Relaxed structures from a DFT study of interstitial H near the interface of amorphous ZrO2 on amorphous Al2O3

They can include metastable forms and reference structures, such as a clean host or a free molecule. Learned potentials proposed many of the starting structures, and made any amorphous part.

A periodic cell (Al52HO158Zr40, charge -1), relaxed in r2SCAN:
251
Lattice="11 0 0 0 11 0 0 0 23.5601" pbc="T T T"
O 0.706 4.502 0.139
Al 3.286 7.122 0.068
Zr 0.021 6.553 0.167
Zr 4.619 2.244 0.42
Zr 1.113 9.461 0.385
O 9.605 3.085 0.514
O 3.725 5.393 0.536
O 7.103 7.248 0.498
O 2.306 0.148 0.553
Zr 8.125 1.781 0.825
Zr 4.494 9.966 1.024
O 10.103 8.278 1.06
Zr 8.045 8.909 1.076
O 1.677 7.542 1.251
O 4.392 7.746 1.395
O 8.615 10.928 1.392
O 7.434 4.969 1.599
O 0.857 1.937 1.662
O 6.316 9.81 1.766
Zr 5.346 5.766 1.882
O 4.337 1.055 1.979
O 4.995 3.648 1.992
O 10.23 5.859 2.114
Zr 0.018 3.807 2.178
O 0.759 9.803 2.389
O 6.955 1.591 2.576
O 3.318 9.847 2.65
Zr 2.086 0.58 2.756
O 1.612 4.314 3.107
Zr 10.648 8.028 3.078
O 8.498 8.939 3.124
Zr 2.979 7.9 3.213
Zr 8.276 5.326 3.422
O 3.951 6.112 3.374
O 6.647 6.706 3.354
Zr 7.416 10.77 3.481
Zr 5.187 2.362 3.587
O 9.492 3.585 3.57
O 1.264 7.043 3.898
O 3.315 1.544 4.118
O 9.081 0.723 4.206
O 6.938 3.9 4.204
O 9.381 6.95 4.394
O 0.981 0.741 4.459
O 6.066 9.555 4.482
O 4.403 3.874 4.691
Zr 2.67 5.005 4.668
Zr 7.448 7.936 4.877
Zr 8.362 2.495 5.034
O 10.914 8.944 4.976
O 6.501 1.402 5.123
O 3.46 8.439 5.061
Zr 10.424 10.815 5.525
O 8.478 9.654 5.641
O 1.847 3.381 5.661
O 7.497 5.964 5.67
Zr 2.344 1.397 5.973
Zr 5.787 4.756 5.979
Zr 10.887 7.124 6.103
O 10.12 5.133 6.235
O 1.544 5.887 6.174
Zr 4.74 9.414 6.184
O 4.162 0.405 6.311
O 10.049 1.975 6.29
O 4.096 5.84 6.466
O 7.677 3.446 6.705
O 6.503 8.293 6.694
O 1.304 10.843 6.764
O 4.904 3.246 7.196
Zr 0.649 4.096 7.186
Zr 5.771 1.412 7.427
Zr 8.477 5.233 7.534
O 1.061 8.089 7.48
O 7.804 0.81 7.625
O 9.348 7.303 7.647
Zr 7.831 9.706 7.567
O 9.937 10.448 7.585
O 1.517 2.285 7.916
O 6.43 5.343 7.947
Zr 2.796 6.799 7.86
O 5.844 10.356 7.949
O 3.715 8.768 7.957
Zr 9.566 1.608 8.277
O 9.928 3.715 8.424
O 1.171 5.487 8.533
Zr 0.761 9.859 8.456
O 4.012 1.013 8.907
Zr 5.157 4.233 9.039
O 6.221 2.406 9.23
H 6.084 7.854 9.276
O 4.265 6.123 9.44
O 0.01 0.729 9.537
O 8.373 9.262 9.488
Zr 4.27 10.045 9.514
O 3.252 3.658 9.601
O 8.58 5.584 9.575
Zr 2.244 1.808 9.772
O 2.192 10.46 9.829
Zr 9.499 7.428 9.917
O 5.806 8.4 10.024
O 0.073 8.72 10.07
O 8.959 2.157 10.159
Zr 2.24 5.35 10.328
O 2.332 7.447 10.283
O 0.839 3.708 10.618
Zr 9.642 4.077 10.619
O 5.832 10.877 10.722
Zr 5.652 1.856 11.098
O 5.589 4.023 11.092
O 10.585 6.081 11.143
Zr 4.35 7.172 11.216
Zr 7.371 9.667 11.233
O 3.754 9.173 11.421
Zr 10.243 0.888 11.478
O 3.727 1.68 11.453
O 8.439 7.858 11.593
Zr 1.61 8.972 11.58
O 1.322 1.463 11.757
O 8.247 0.344 11.956
O 8.261 4.457 12.163
O 6.178 6.543 12.234
O 10.217 2.753 12.289
Al 6.536 4.815 12.29
O 3.141 5.879 12.304
O 10.965 10.127 12.314
Al 0.927 3.257 12.353
Al 2.757 1.26 12.91
O 6.5 2.104 12.936
Al 10.771 6.302 12.897
Al 7.546 7.346 13.121
O 1.107 7.499 13.07
O 6.976 9.108 13.178
O 0.622 4.795 13.293
O 2.134 10.49 13.401
Al 8.134 1.355 13.539
O 2.226 2.924 13.561
O 9.086 6.347 13.713
O 4.266 0.658 13.812
Al 2.682 6.623 13.841
O 9.827 0.752 13.881
O 6.623 4.615 14.06
Al 8.415 4.565 14.134
O 3.556 8.201 14.145
Al 0.334 10.681 14.067
Al 5.641 1.541 14.403
Al 3.596 10.033 14.424
O 8.661 2.837 14.478
O 7.041 0.468 14.731
O 4.377 5.872 14.704
Al 1.517 4.093 14.857
O 6.766 7.335 14.921
Al 6.862 9.691 14.852
O 0.867 1.198 15.091
Al 10.238 2.127 15.106
Al 4.903 7.533 15.195
Al 5.4 4.62 15.314
O 1.933 5.839 15.291
O 5.188 9.506 15.447
O 10.826 9.644 15.408
O 5.226 2.818 15.568
O 10.842 3.812 15.552
O 8.238 9.175 15.834
O 8.429 5.213 15.976
O 3.073 10.803 15.95
Al 8.207 7.297 16.077
Al 2.198 1.341 16.228
O 2.402 3.197 16.181
O 9.983 7.076 16.394
O 9.644 1.218 16.513
Al 9.329 10.419 16.543
Al 10.243 5.183 16.626
Al 0.055 8.452 16.69
O 4.31 7.381 16.868
Al 2.253 6.247 17.019
O 5.847 4.884 17.072
Al 4.353 10.3 17.17
Al 5.497 2.413 17.336
O 1.623 7.919 17.347
O 5.283 0.742 17.457
O 7.243 2.845 17.542
Al 7.637 4.655 17.507
O 0.707 5.504 17.569
O 7.357 7.157 17.672
Al 8.509 1.653 17.755
O 10.343 9.688 17.824
O 8.021 10.974 17.81
O 2.465 1.54 17.941
Al 2.516 3.383 17.974
Al 5.615 7.626 18.002
O 9.565 4.365 18.118
O 3.182 5.176 18.1
O 5.548 9.35 18.201
O 2.977 10.066 18.386
O 4.392 3.159 18.596
Al 4.897 4.978 18.646
Al 2.133 8.656 18.877
Al 6.901 10.225 18.902
O 1.14 3.534 19.146
Al 0.126 5.043 19.235
O 9.122 2.051 19.33
O 7.594 5.111 19.25
Al 2.671 0.496 19.443
O 5.31 6.586 19.364
Al 10.678 10.366 19.43
Al 8.002 6.948 19.452
O 0.843 0.619 19.743
O 9.733 6.838 19.658
O 7.667 8.833 19.704
Al 8.791 3.832 19.778
O 0.679 8.978 19.845
O 1.116 6.23 20.173
O 3.046 7.909 20.157
O 6.685 0.415 20.271
Al 0.973 2.291 20.393
O 2.727 1.987 20.475
O 5.325 4.431 20.456
Al 3.956 3.203 20.576
Al 0.001 7.543 20.605
O 9.434 10.779 20.58
Al 8.244 1.272 20.718
O 10.227 4.239 20.747
O 3.736 10.623 20.751
O 7.804 3.034 21.046
Al 2.686 6.299 20.999
Al 5.708 6.075 21.181
O 7.261 6.942 21.174
O 2.961 4.514 21.336
Al 5.26 0.279 21.439
Al 7.24 8.678 21.414
Al 3.953 8.867 21.38
O 5.047 2.214 21.586
O 5.652 9.351 21.695
Al 6.355 3.456 21.851
O 4.311 6.941 21.933
O 0.416 2.402 22.094
O 0.043 8.059 22.304
Al 9.497 10.625 22.337
O 8.433 1.009 22.486
Al 10.318 3.847 22.559
O 6.361 5.065 22.602
O 1.936 6.343 22.648
O 8.385 9.282 22.601
O 9.392 5.494 22.948
O 3.103 8.916 23.031
Al 2.466 4.537 23.107
O 0.04 10.95 23.073
O 5.098 0.347 23.215
O 2.737 2.767 23.424
Al 1.245 1.526 23.488
O 6.564 2.695 23.502
Al 7.729 5.695 23.532

A periodic cell (Al52HO158Zr40, charge +1), relaxed in r2SCAN:
251
Lattice="11 0 0 0 11 0 0 0 23.5601" pbc="T T T"
O 0.689 4.502 0.133
Al 3.292 7.122 0.075
Zr 0.006 6.55 0.159
Zr 4.612 2.242 0.419
Zr 1.098 9.459 0.367
O 9.594 3.086 0.513
O 7.039 7.229 0.528
O 2.301 0.141 0.566
O 3.722 5.4 0.556
Zr 8.115 1.777 0.814
O 10.057 8.276 1.035
Zr 4.463 9.976 1.046
Zr 8.006 8.898 1.061
O 1.612 7.548 1.315
O 4.354 7.764 1.426
O 8.57 10.918 1.42
O 7.432 4.971 1.59
O 0.836 1.929 1.657
O 6.288 9.801 1.777
Zr 5.354 5.783 1.873
O 4.334 1.056 1.991
O 4.996 3.658 2.004
Zr 10.994 3.79 2.143
O 10.205 5.85 2.11
O 0.734 9.819 2.376
O 6.962 1.608 2.595
O 3.31 9.853 2.719
Zr 2.075 0.59 2.756
O 1.622 4.307 3.048
Zr 10.63 8.063 3.025
O 8.496 8.924 3.117
Zr 2.959 7.914 3.258
Zr 8.299 5.332 3.385
O 3.934 6.136 3.376
O 6.65 6.686 3.391
Zr 7.419 10.768 3.446
Zr 5.192 2.374 3.583
O 9.496 3.586 3.567
O 1.222 7.045 3.964
O 3.308 1.585 4.114
O 9.079 0.715 4.189
O 6.952 3.913 4.217
O 9.405 6.953 4.39
O 0.986 0.749 4.463
O 6.061 9.552 4.471
Zr 2.67 4.957 4.579
O 4.414 3.899 4.704
Zr 7.475 7.933 4.881
O 10.92 8.976 4.934
Zr 8.361 2.485 5.006
O 6.498 1.423 5.15
O 3.436 8.38 5.169
Zr 10.417 10.829 5.515
O 1.802 3.387 5.638
O 7.548 5.968 5.716
O 8.485 9.662 5.66
Zr 2.361 1.413 5.961
Zr 5.84 4.752 5.981
Zr 0 7.133 5.97
Zr 4.79 9.447 6.148
O 1.664 5.897 6.166
O 4.175 0.417 6.308
O 10.043 1.95 6.271
O 10.233 5.191 6.293
O 4.211 5.923 6.477
O 7.728 3.442 6.712
O 6.523 8.309 6.677
O 1.336 10.854 6.757
O 4.876 3.254 7.188
Zr 0.763 4.131 7.223
Zr 5.785 1.422 7.435
O 1.108 8.081 7.437
Zr 8.51 5.217 7.518
Zr 7.843 9.691 7.586
O 9.965 10.448 7.588
O 7.814 0.797 7.661
Zr 2.912 6.906 7.677
O 9.409 7.341 7.653
O 1.589 2.32 7.916
O 5.849 10.358 7.949
O 6.451 5.29 7.983
O 3.757 8.762 7.98
Zr 9.588 1.613 8.248
O 10.025 3.741 8.422
Zr 0.813 9.889 8.427
O 1.525 5.495 8.559
O 4.035 1.031 8.922
Zr 5.101 4.233 9.018
O 6.204 2.44 9.226
O 4.095 6.081 9.43
O 0.038 0.747 9.526
O 8.622 5.607 9.548
O 8.442 9.268 9.534
Zr 4.328 10.066 9.538
Zr 9.617 7.455 9.719
Zr 2.252 1.787 9.795
O 3.21 3.663 9.765
O 2.227 10.457 9.825
O 0.107 8.742 10.049
O 8.955 2.179 10.118
O 5.81 8.493 10.197
O 2.315 7.435 10.34
Zr 2.12 5.34 10.499
O 0.82 3.716 10.644
Zr 9.602 4.061 10.618
O 5.843 10.957 10.725
H 7.616 6.978 11.05
Zr 5.607 1.918 11.102
O 5.577 4.064 11.071
O 10.679 6.104 11.065
Zr 4.446 7.293 11.101
Zr 7.285 9.657 11.182
O 8.266 7.599 11.436
Zr 10.194 0.863 11.463
O 3.695 1.628 11.469
O 3.702 9.161 11.478
Zr 1.584 8.982 11.607
O 1.28 1.443 11.776
O 8.214 0.367 11.928
O 8.235 4.487 12.14
O 3.255 5.907 12.215
O 6.16 6.541 12.237
O 10.165 2.747 12.269
Al 6.5 4.792 12.317
O 10.922 10.093 12.302
Al 0.875 3.186 12.377
Al 2.731 1.239 12.932
O 6.459 2.149 12.936
Al 10.792 6.298 12.852
O 1.143 7.475 13.029
O 0.676 4.801 13.203
Al 7.517 7.296 13.227
O 7.142 9.074 13.166
O 2.104 10.472 13.397
Al 8.112 1.367 13.509
O 2.212 2.915 13.552
O 9.113 6.356 13.67
O 4.235 0.658 13.837
O 9.818 0.76 13.847
Al 2.757 6.586 13.819
O 6.636 4.653 14.074
O 3.55 8.191 14.132
Al 0.308 10.679 14.067
Al 8.422 4.567 14.156
Al 5.615 1.548 14.413
Al 3.58 10.018 14.426
O 8.644 2.836 14.46
O 7.026 0.473 14.687
O 4.388 5.886 14.675
Al 6.882 9.707 14.832
Al 1.526 4.079 14.855
O 6.77 7.32 14.939
O 0.852 1.194 15.082
Al 10.219 2.125 15.096
Al 4.898 7.559 15.203
Al 5.404 4.64 15.327
O 1.95 5.821 15.257
O 5.201 9.492 15.388
O 10.802 9.642 15.399
O 10.822 3.838 15.484
O 5.216 2.848 15.554
O 8.22 9.183 15.853
O 8.428 5.222 15.967
O 3.039 10.759 15.955
Al 8.202 7.324 16.126
Al 2.18 1.314 16.238
O 2.379 3.174 16.178
O 9.976 7.085 16.395
O 9.622 1.223 16.5
Al 10.234 5.188 16.616
Al 9.319 10.423 16.557
Al 0.055 8.459 16.69
O 4.313 7.392 16.865
Al 2.243 6.241 17.002
O 5.846 4.901 17.074
Al 4.33 10.306 17.183
Al 5.485 2.423 17.323
O 1.621 7.914 17.34
O 5.266 0.752 17.367
O 7.232 2.85 17.53
Al 7.637 4.655 17.51
O 0.701 5.497 17.548
O 7.345 7.157 17.693
Al 8.495 1.659 17.754
O 10.344 9.695 17.821
O 8.015 10.977 17.819
O 2.458 1.526 17.945
Al 2.515 3.372 17.971
Al 5.604 7.636 18.019
O 9.553 4.362 18.103
O 3.179 5.171 18.075
O 5.546 9.366 18.192
O 2.973 10.064 18.405
O 4.385 3.156 18.59
Al 4.887 4.978 18.645
Al 2.127 8.648 18.88
Al 6.906 10.216 18.913
O 1.136 3.537 19.138
Al 0.123 5.043 19.227
O 9.105 2.051 19.33
O 7.588 5.104 19.256
O 5.295 6.587 19.374
Al 10.673 10.367 19.431
Al 2.653 0.495 19.46
Al 7.993 6.934 19.471
O 9.726 6.83 19.66
O 7.651 8.818 19.713
O 0.828 0.624 19.753
Al 8.784 3.828 19.78
O 0.669 8.975 19.841
O 1.108 6.226 20.178
O 3.034 7.907 20.17
O 6.67 0.414 20.273
Al 0.959 2.3 20.391
O 2.714 1.993 20.48
O 5.313 4.427 20.455
Al 3.943 3.206 20.586
Al 10.993 7.542 20.601
O 9.417 10.77 20.574
Al 8.232 1.269 20.72
O 10.226 4.233 20.738
O 3.715 10.626 20.773
Al 2.672 6.303 21.015
O 7.807 3.033 21.064
Al 5.687 6.071 21.187
O 7.248 6.931 21.198
Al 5.246 0.275 21.448
O 2.954 4.521 21.355
Al 7.216 8.671 21.417
Al 3.934 8.872 21.39
O 5.033 2.214 21.602
O 5.634 9.351 21.703
Al 6.345 3.452 21.85
O 4.299 6.946 21.952
O 0.405 2.4 22.097
O 0.043 8.065 22.304
Al 9.489 10.608 22.326
O 8.424 0.992 22.492
Al 10.305 3.844 22.545
O 6.331 5.056 22.611
O 8.365 9.273 22.604
O 1.929 6.354 22.676
O 9.376 5.497 22.943
Al 2.459 4.54 23.122
O 3.081 8.912 23.052
O 0.026 10.949 23.074
O 5.084 0.341 23.23
O 2.728 2.767 23.441
Al 1.238 1.522 23.481
O 6.558 2.692 23.51
Al 7.707 5.7 23.512

A periodic cell (Al52HO158Zr40, charge +1), relaxed in r2SCAN:
251
Lattice="11 0 0 0 11 0 0 0 23.5601" pbc="T T T"
O 0.703 4.512 0.124
Zr 0.015 6.55 0.191
Zr 4.612 2.239 0.431
Zr 1.099 9.468 0.359
O 2.306 0.142 0.532
O 9.597 3.087 0.513
O 3.81 5.374 0.522
O 6.989 7.2 0.534
Zr 8.107 1.784 0.812
O 9.953 8.22 1.033
Zr 4.436 9.988 1.047
Zr 7.963 8.875 1.056
O 4.33 7.743 1.439
O 8.529 10.912 1.4
O 1.421 7.604 1.456
O 0.838 1.929 1.64
O 7.438 4.954 1.598
O 6.248 9.785 1.789
Zr 5.384 5.756 1.91
O 4.315 1.038 1.994
O 4.996 3.642 2.026
O 10.193 5.795 2.116
Zr 10.987 3.783 2.151
O 0.63 9.914 2.324
O 6.946 1.611 2.587
Zr 2.041 0.593 2.749
O 3.225 9.826 2.684
O 1.631 4.301 3.035
Zr 10.657 8.097 2.99
O 8.475 8.943 3.115
Zr 2.958 7.883 3.265
Zr 8.327 5.334 3.392
O 3.941 6.112 3.389
O 6.667 6.683 3.392
Zr 7.409 10.768 3.422
Zr 5.181 2.357 3.603
O 9.501 3.57 3.581
O 1.222 7.032 4.004
O 3.296 1.571 4.115
O 9.054 0.704 4.208
O 6.957 3.92 4.223
O 9.421 6.969 4.368
O 0.97 0.758 4.463
O 6.075 9.57 4.487
Zr 2.668 4.933 4.582
O 4.415 3.885 4.722
Zr 7.493 7.94 4.883
O 10.952 8.994 4.902
Zr 8.355 2.484 5.019
O 6.481 1.442 5.164
O 3.452 8.385 5.152
Zr 10.412 10.824 5.519
O 1.786 3.375 5.633
O 7.566 5.972 5.714
O 8.522 9.621 5.686
Zr 0.031 7.133 5.932
Zr 2.355 1.406 5.962
Zr 5.853 4.755 5.985
O 1.682 5.88 6.175
Zr 4.797 9.446 6.155
O 4.174 0.415 6.319
O 10.047 1.952 6.275
O 10.244 5.209 6.297
O 4.227 5.931 6.488
O 7.737 3.45 6.72
O 6.526 8.308 6.679
O 1.337 10.846 6.753
O 4.886 3.259 7.195
Zr 0.763 4.13 7.227
Zr 5.787 1.421 7.437
O 1.11 8.076 7.423
Zr 8.52 5.232 7.524
O 7.817 0.791 7.649
Zr 7.85 9.678 7.597
O 9.972 10.452 7.598
Zr 2.917 6.899 7.685
O 9.392 7.349 7.675
O 1.601 2.32 7.917
O 6.46 5.297 7.984
O 3.755 8.761 7.981
O 5.854 10.355 7.958
Zr 9.588 1.611 8.247
O 10.031 3.745 8.425
Zr 0.819 9.882 8.425
O 1.527 5.494 8.566
O 4.046 1.033 8.938
Zr 5.11 4.237 9.018
O 6.213 2.441 9.227
O 4.1 6.08 9.435
O 0.047 0.753 9.527
O 8.451 9.279 9.548
Zr 4.332 10.063 9.541
O 8.623 5.604 9.558
Zr 9.618 7.456 9.725
Zr 2.253 1.785 9.799
O 3.218 3.661 9.767
O 2.231 10.456 9.824
O 0.115 8.74 10.048
O 8.959 2.178 10.119
O 5.812 8.491 10.199
O 2.32 7.433 10.343
Zr 2.127 5.335 10.502
O 0.827 3.711 10.649
Zr 9.604 4.061 10.621
O 5.841 10.955 10.738
H 7.617 6.976 11.048
Zr 5.6 1.919 11.095
O 5.581 4.064 11.072
O 10.681 6.099 11.07
Zr 4.448 7.293 11.106
Zr 7.286 9.659 11.189
O 8.263 7.598 11.439
Zr 10.198 0.861 11.461
O 3.689 1.632 11.475
O 3.704 9.16 11.482
Zr 1.587 8.979 11.608
O 1.278 1.439 11.784
O 8.219 0.366 11.931
O 8.238 4.487 12.147
O 3.254 5.905 12.218
O 6.159 6.538 12.243
O 10.166 2.745 12.272
Al 6.501 4.788 12.321
O 10.924 10.091 12.304
Al 0.876 3.184 12.382
Al 2.73 1.238 12.938
O 6.461 2.148 12.929
Al 10.792 6.297 12.855
O 1.144 7.474 13.032
O 0.675 4.799 13.21
Al 7.517 7.296 13.227
O 7.144 9.073 13.17
O 2.106 10.469 13.404
Al 8.116 1.368 13.508
O 2.215 2.918 13.555
O 9.112 6.359 13.676
O 4.237 0.657 13.836
Al 2.753 6.586 13.821
O 9.819 0.758 13.852
O 6.633 4.643 14.079
O 3.55 8.189 14.133
Al 0.309 10.678 14.067
Al 8.421 4.567 14.16
Al 5.617 1.55 14.403
Al 3.584 10.017 14.43
O 8.646 2.836 14.462
O 7.026 0.476 14.687
O 4.385 5.877 14.674
Al 6.883 9.71 14.833
Al 1.525 4.083 14.857
O 6.769 7.315 14.938
O 0.858 1.196 15.076
Al 10.223 2.127 15.095
Al 4.898 7.552 15.198
Al 5.399 4.63 15.329
O 1.945 5.826 15.262
O 5.202 9.49 15.387
O 10.805 9.646 15.405
O 10.825 3.84 15.492
O 5.218 2.833 15.564
O 8.221 9.183 15.853
O 8.429 5.223 15.968
O 3.051 10.769 15.961
Al 8.206 7.323 16.116
Al 2.179 1.32 16.235
O 2.38 3.18 16.179
O 9.977 7.088 16.394
O 9.634 1.227 16.502
Al 10.235 5.191 16.622
Al 9.32 10.427 16.557
Al 0.053 8.462 16.695
O 4.306 7.383 16.858
Al 2.243 6.25 17.005
O 5.843 4.901 17.073
Al 4.323 10.308 17.196
Al 5.489 2.414 17.335
O 1.62 7.922 17.349
O 5.277 0.74 17.424
O 7.234 2.855 17.542
Al 7.633 4.667 17.514
O 0.696 5.515 17.563
O 7.349 7.151 17.683
Al 8.506 1.669 17.752
O 10.34 9.697 17.827
O 8.012 10.99 17.805
O 2.446 1.53 17.945
Al 2.507 3.376 17.973
Al 5.605 7.625 18.004
O 9.548 4.368 18.106
O 3.168 5.175 18.08
O 5.535 9.352 18.188
O 2.964 10.069 18.416
O 4.373 3.155 18.58
Al 4.874 4.973 18.637
Al 2.117 8.654 18.89
Al 6.885 10.238 18.887
O 1.126 3.549 19.138
Al 0.115 5.06 19.24
O 9.125 2.047 19.329
O 7.59 5.117 19.264
O 5.293 6.581 19.358
Al 10.663 10.369 19.438
Al 2.641 0.507 19.461
Al 8.01 6.953 19.455
O 9.741 6.836 19.656
O 7.66 8.843 19.678
O 0.818 0.628 19.754
Al 8.78 3.826 19.777
O 0.662 8.979 19.855
O 1.098 6.222 20.23
O 3.024 7.912 20.183
O 6.666 0.42 20.264
Al 0.94 2.309 20.387
O 5.301 4.421 20.441
O 2.698 2.007 20.478
Al 3.929 3.215 20.594
Al 10.99 7.551 20.626
O 9.412 10.767 20.587
Al 8.234 1.265 20.711
O 10.217 4.233 20.742
O 3.704 10.646 20.777
O 7.791 3.019 21.038
Al 2.67 6.309 21.033
Al 5.734 6.061 21.143
O 7.264 6.963 21.168
Al 5.246 0.29 21.445
O 2.947 4.535 21.37
Al 7.218 8.699 21.38
Al 3.936 8.902 21.37
O 5.021 2.217 21.602
O 5.633 9.368 21.672
Al 6.344 3.444 21.839
O 4.353 6.943 21.915
O 0.402 2.404 22.096
O 0.064 8.07 22.33
Al 9.469 10.611 22.342
O 8.414 1.003 22.489
Al 10.311 3.855 22.55
O 6.384 5.055 22.559
O 8.341 9.276 22.602
O 1.992 6.395 22.745
O 9.383 5.504 22.951
Al 2.479 4.546 23.142
O 3.118 8.891 23.056
O 0.016 10.945 23.072
O 5.09 0.341 23.231
O 2.734 2.772 23.446
Al 1.242 1.526 23.468
O 6.55 2.703 23.507
Al 7.715 5.689 23.522
Al 3.476 7.094 23.544
